Relaxed structures: AgIn2 with Cu on 2 of 8 Ag sites and Sn on 2 of 16 In sites

The cell and atoms relaxed within their starting symmetry. The learned potential PET-MAD chose the sites of any additives.

The crystal (Ag6Cu2In14Sn2), relaxed in r2SCAN:
{"group": "C2/m", "cell": {"a": 13.641, "b": 11.205, "c": 9.624, "beta": 134.68}, "sites": [["Ag", "4g", 0, 0.3705, 0], ["Ag", "4h", 0, 0.125, 0.5], ["Ag", "4h", 0, 0.3747, 0.5], ["Cu", "4g", 0, 0.1193, 0], ["In", "4i", 0.0942, 0.5, 0.8457], ["In", "4i", 0.2406, 0, 0.332], ["In", "4i", 0.2472, 0.5, 0.3421], ["In", "8j", 0.0934, 0.2421, 0.3368], ["In", "8j", 0.2441, 0.243, 0.1522], ["Sn", "4i", 0.093, 0, 0.8577]]}
